Relaxed point defects in SnSb3Mn4Co4Rh4 (Cmmm)

Each is one defect in a periodic cell, named by the atoms that it adds and removes. Nearby atoms may have rearranged, and its site needn't be the most stable one. Unless it was free, the lattice is the bulk crystal's, which may come from another functional.

One Co vacancy (Co15Mn16Rh16Sb12Sn4, net moment 89.3 μB), relaxed in r2SCAN:
63
Lattice="0 8.7022 -6.1518 0 8.7022 6.1518 8.7057 0 6.1518" pbc="T T T"
Mn 0.004 4.348 -3.07
Sb 2.175 6.6 -3.118
Mn 0.023 8.702 -3.083
Mn 4.32 8.702 -3.093
Sb 2.175 10.804 -3.118
Co 2.163 4.38 -1.567
Rh 4.35 6.546 -1.55
Rh 4.35 10.859 -1.55
Rh 0.002 6.521 -1.549
Co 2.19 8.702 -1.513
Rh 0.002 10.884 -1.549
Sb 0.001 4.355 -0.004
Mn 2.177 6.523 -0.001
Mn 6.53 6.531 -0.003
Sb 4.364 8.702 0.002
Mn 2.177 10.881 -0.001
Sb 0.001 13.049 -0.004
Co 2.164 4.341 1.549
Co 6.543 4.349 1.549
Rh 0.001 6.515 1.546
Rh 4.354 6.539 1.545
Rh 8.68 6.487 1.548
Co 2.19 8.702 1.546
Co 6.535 8.702 1.545
Rh 0.001 10.889 1.546
Rh 4.354 10.865 1.545
Co 2.164 13.064 1.549
Sb 6.535 2.174 3.08
Mn 4.349 4.349 3.078
Mn 0.004 4.354 3.081
Sb 2.177 6.518 3.072
Sb 6.525 6.526 3.081
Mn 4.359 8.702 3.075
Sb 2.177 10.887 3.072
Sb 6.525 10.879 3.081
Mn 4.349 13.055 3.078
Co 2.163 4.323 4.584
Co 6.543 4.35 4.604
Rh 0.008 6.525 4.614
Rh 4.347 6.54 4.608
Co 2.193 8.702 4.563
Co 6.488 8.702 4.622
Rh 0.008 10.88 4.614
Rh 4.347 10.865 4.608
Co 6.543 13.055 4.604
Mn 6.53 2.171 6.149
Sn 4.353 4.345 6.146
Mn 6.528 6.531 6.149
Mn 6.528 10.873 6.149
Sn 4.353 13.059 6.146
Mn 2.18 6.546 6.163
Sn 0.082 8.702 6.202
Sb 4.274 8.702 6.19
Sn 8.696 8.702 6.155
Mn 2.18 10.859 6.163
Rh 8.68 2.215 7.7
Co 6.543 4.353 7.701
Rh 4.379 6.514 7.697
Co 6.503 8.702 7.698
Rh 4.379 10.891 7.697
Sb 6.535 6.528 9.232
Mn 8.701 8.702 9.228
Co 6.536 8.702 10.767
